Relaxed structures from a DFT study of an adatom of O on free-standing monolayer GeSe (puckered)

They can include metastable forms and reference structures, such as a clean host or a free molecule. Learned potentials proposed many of the starting structures, and made any amorphous part.

A slab (Ge50OSe50), relaxed in rev-vdW-DF2:
101
Lattice="19.7983 0 0 0 21.4263 0 0 0 19" pbc="T T F"
Se 2.014 11.143 7.734
Se 5.984 11.136 7.723
Se 9.896 11.095 7.727
Se 13.842 11.109 7.712
Se 17.828 11.12 7.719
Se 2.02 15.406 7.701
Se 5.991 15.43 7.722
Se 9.917 15.432 7.689
Se 13.837 15.378 7.656
Se 17.817 15.387 7.679
Se 2.032 19.611 7.729
Ge 0.011 12.883 7.766
Ge 3.998 12.895 7.778
Ge 7.956 12.883 7.769
Ge 11.852 12.877 7.759
Ge 15.811 12.868 7.751
Ge 0.012 17.139 7.775
Ge 15.828 17.134 7.755
Ge 4.015 17.169 7.813
Ge 7.932 17.235 7.834
Ge 11.875 17.155 7.773
Se 17.783 19.645 7.758
Se 5.942 19.742 7.817
Se 13.856 19.742 7.836
Se 9.921 19.774 7.837
Ge 0.096 21.327 7.784
Ge 11.855 0.114 7.937
Se 9.862 2.578 7.928
Se 13.887 2.609 7.905
Se 5.927 6.8 7.931
Se 9.886 6.769 7.882
Se 13.86 6.808 7.871
Se 2.037 6.911 7.866
Se 17.813 6.913 7.885
Ge 7.896 8.54 7.875
Ge 4.016 8.632 7.875
Ge 11.849 8.553 7.858
Ge 15.812 8.629 7.862
Ge 0.018 8.653 7.887
Ge 15.808 21.418 7.901
Ge 3.96 0.071 8.041
Ge 7.906 0.083 7.965
Se 17.872 2.611 7.995
Ge 0.117 4.339 8.049
Ge 7.801 4.295 8.038
Ge 11.833 4.343 7.977
Ge 15.83 4.39 7.997
Se 5.835 2.534 8.071
Ge 3.747 4.209 8.206
Se 1.792 2.546 8.719
Ge 17.928 1.49 10.134
Ge 13.808 10.811 10.24
Ge 17.807 10.835 10.25
Ge 1.999 15.031 10.219
Ge 5.984 15.047 10.239
Ge 13.844 15.022 10.181
Ge 17.806 15.017 10.2
Ge 9.893 15.066 10.214
Ge 2.022 19.183 10.236
Se 11.871 9.022 10.349
Ge 2.007 10.85 10.267
Ge 6 10.825 10.255
Ge 9.91 10.779 10.256
Se 0.013 13.278 10.283
Se 3.999 13.293 10.295
Se 7.948 13.29 10.286
Se 11.861 13.281 10.27
Se 15.827 13.264 10.264
Se 0 17.446 10.303
Se 15.791 17.433 10.281
Se 3.999 17.504 10.345
Se 7.96 17.535 10.338
Se 11.893 17.499 10.312
Ge 13.849 19.199 10.324
Ge 17.819 19.181 10.283
Ge 9.879 19.273 10.339
Ge 5.861 19.429 10.349
Se 0.01 21.394 10.34
Ge 9.864 2.184 10.44
Ge 13.772 2.317 10.407
Ge 9.856 6.456 10.41
Ge 13.861 6.497 10.405
Ge 2.106 6.728 10.413
Ge 17.697 6.688 10.406
Se 7.944 9.033 10.371
Se 0.016 9.104 10.387
Se 4.014 9.111 10.38
Se 15.811 9.078 10.371
Se 3.99 0.181 10.545
Se 7.939 0.354 10.5
Se 15.83 0.368 10.521
Se 11.905 0.474 10.458
Se 7.906 4.712 10.537
Se 11.888 4.691 10.501
Se 15.848 4.784 10.479
Se 0.057 5.15 10.479
Ge 5.938 6.522 10.473
Ge 5.835 1.987 10.569
Se 3.966 4.844 10.632
Ge 0.686 2.63 11.323
O 18.583 2.603 11.344

A slab (Ge50OSe50, charge -1, net moment 1 μB), relaxed in rev-vdW-DF2:
101
Lattice="19.7983 0 0 0 21.4263 0 0 0 19" pbc="T T F"
Se 6.008 6.903 7.647
Se 1.969 11.137 7.635
Se 5.96 11.124 7.606
Se 9.906 11.161 7.606
Se 13.825 11.166 7.64
Se 9.927 6.803 7.714
Se 13.861 6.79 7.741
Se 1.993 6.897 7.664
Se 17.777 6.873 7.722
Ge 11.892 8.549 7.725
Ge 4.028 8.648 7.713
Ge 8.009 8.632 7.719
Ge 19.773 8.632 7.741
Se 17.783 11.146 7.651
Ge 3.979 12.891 7.733
Ge 7.942 12.921 7.721
Ge 15.797 12.909 7.739
Ge 11.878 12.957 7.748
Se 1.994 15.36 7.708
Se 5.883 15.448 7.712
Se 13.801 15.43 7.694
Se 17.79 15.415 7.749
Se 9.836 15.453 7.714
Se 2.023 2.713 7.829
Ge 7.918 4.248 7.844
Ge 4.006 4.395 7.806
Ge 15.793 8.598 7.752
Ge 19.784 12.896 7.75
Se 9.835 19.708 7.847
Se 5.904 2.539 7.889
Se 9.894 2.483 7.856
Se 13.9 2.471 7.925
Ge 11.932 4.218 7.879
Ge 15.913 4.218 7.941
Ge 0.021 4.396 7.875
Ge 0.02 17.108 7.872
Ge 3.908 17.229 7.947
Ge 7.864 17.21 7.855
Ge 11.843 17.215 7.861
Ge 15.819 17.227 7.943
Se 13.837 19.647 7.857
Se 17.79 19.557 7.929
Se 5.828 19.712 7.937
Ge 7.831 0.022 7.961
Ge 11.863 0.001 7.953
Ge 15.878 21.374 8.03
Ge 3.795 0.026 8.068
Se 17.934 2.561 8.081
Se 1.831 19.738 8.246
Ge 19.638 0.048 9.021
Ge 6.007 10.794 10.126
Ge 9.935 10.814 10.128
Ge 9.936 6.469 10.247
Ge 6.054 6.608 10.178
Ge 2.135 6.694 10.184
Se 3.984 9.034 10.237
Se 7.966 9.046 10.227
Se 11.871 9.024 10.226
Se 19.782 9.042 10.249
Ge 1.982 10.786 10.152
Ge 13.814 10.787 10.161
Ge 17.791 10.789 10.17
Se 7.909 13.236 10.243
Ge 2.007 14.946 10.211
Ge 17.785 14.943 10.247
Ge 5.922 15.014 10.218
Ge 9.874 15.021 10.222
Ge 13.841 15.052 10.195
Se 7.941 4.755 10.329
Se 4.059 4.937 10.31
Ge 13.845 6.483 10.276
Ge 17.73 6.61 10.26
Se 15.795 9.039 10.261
Se 3.987 13.191 10.256
Se 15.782 13.235 10.266
Se 19.785 13.203 10.278
Se 11.824 13.255 10.272
Ge 17.868 18.878 10.328
O 0.362 1.694 10.41
Ge 9.88 2.138 10.378
Ge 5.888 2.182 10.418
Ge 2.031 2.581 10.411
Se 11.878 4.707 10.364
Se 15.834 4.783 10.411
Se 0.007 4.967 10.41
Se 0.042 17.224 10.435
Se 7.864 17.504 10.388
Se 11.812 17.512 10.383
Ge 5.863 19.23 10.432
Ge 9.861 19.267 10.354
Ge 13.851 19.333 10.381
Se 11.828 0.344 10.47
Se 15.795 0.273 10.499
Se 7.866 0.41 10.472
Se 3.859 0.513 10.54
Ge 13.939 2.01 10.45
Se 15.648 17.332 10.503
Se 3.969 17.386 10.469
Ge 18.477 2.545 10.642
Ge 1.854 19.157 10.711
Se 19.188 20.65 11.394

A slab (Ge50OSe50, charge -2), relaxed in rev-vdW-DF2:
101
Lattice="19.7983 0 0 0 21.4263 0 0 0 19" pbc="T T F"
Se 9.897 11.144 7.217
Se 5.956 6.844 7.315
Se 9.897 6.802 7.305
Se 13.838 6.844 7.316
Ge 7.955 8.601 7.346
Ge 11.839 8.6 7.346
Se 5.926 11.16 7.285
Se 13.868 11.16 7.286
Se 1.982 6.855 7.352
Se 17.812 6.855 7.352
Ge 3.992 8.607 7.394
Ge 15.802 8.607 7.394
Ge 19.796 8.615 7.42
Se 1.979 11.182 7.376
Se 17.815 11.182 7.377
Ge 7.912 12.919 7.445
Ge 11.882 12.918 7.445
Ge 3.967 12.943 7.529
Ge 15.827 12.943 7.529
Se 5.942 15.455 7.533
Se 9.897 15.476 7.528
Se 13.851 15.455 7.534
Se 9.897 2.432 7.647
Se 2.002 2.601 7.621
Se 17.793 2.6 7.622
Ge 7.909 4.193 7.558
Ge 11.885 4.193 7.558
Ge -0.002 4.334 7.584
Ge 3.989 4.296 7.567
Ge 15.806 4.295 7.567
Ge 19.796 12.949 7.594
Se 5.915 2.466 7.68
Se 13.879 2.466 7.68
Se 1.962 15.433 7.678
Se 17.832 15.433 7.678
Ge 7.911 17.213 7.741
Ge 11.883 17.213 7.742
Se 9.897 19.706 7.79
Ge 3.938 17.196 7.892
Ge 15.855 17.195 7.894
Se 5.842 19.676 7.938
Se 13.952 19.676 7.939
Ge 7.839 21.413 7.886
Ge 11.956 21.413 7.886
Ge 19.796 17.215 8.097
Ge 3.757 21.344 8.084
Ge 16.037 21.346 8.084
Ge -0.001 21.357 8.091
Se 1.855 19.658 8.622
Se 17.939 19.659 8.619
Ge 9.897 10.825 9.746
Ge 9.897 6.547 9.842
Se 7.941 9.009 9.845
Se 11.853 9.009 9.845
Ge 5.979 10.763 9.8
Ge 13.815 10.763 9.8
Ge 2.019 6.606 9.886
Ge 5.997 6.585 9.851
Ge 13.797 6.585 9.852
Ge 17.776 6.605 9.886
Se 3.984 8.999 9.905
Se 15.81 8.999 9.905
Se 19.796 9.008 9.934
Ge 1.997 10.756 9.876
Ge 17.796 10.756 9.876
Se 7.939 4.802 10.014
Se 11.855 4.802 10.015
Se 4.01 4.875 10.043
Se 15.784 4.875 10.043
Se 7.952 13.122 9.96
Se 11.842 13.122 9.96
Ge 9.897 14.86 10.007
Ge 5.896 15.028 10.046
Ge 13.897 15.027 10.047
Se -0.002 4.889 10.071
Se 4.025 13.141 10.056
Se 15.768 13.14 10.056
Se 19.796 13.129 10.131
Ge 9.897 2.187 10.193
Ge 5.933 2.265 10.232
Ge 13.861 2.265 10.232
Ge 1.992 2.51 10.178
Ge 17.804 2.51 10.179
Ge 2.005 14.893 10.152
Ge 17.788 14.893 10.152
Se 7.959 17.447 10.286
Se 11.835 17.447 10.286
Ge 9.897 19.255 10.278
Se 7.911 0.458 10.368
Se 11.884 0.458 10.368
Se -0.001 0.962 10.415
Se 4.114 17.194 10.392
Se 15.68 17.193 10.394
Ge 5.898 19.083 10.415
Ge 13.896 19.083 10.415
Se 3.939 0.636 10.482
Se 15.855 0.637 10.482
Se 19.796 17.007 10.633
Ge 1.593 19.102 11.269
Ge 18.201 19.104 11.267
O 19.795 19.847 11.783
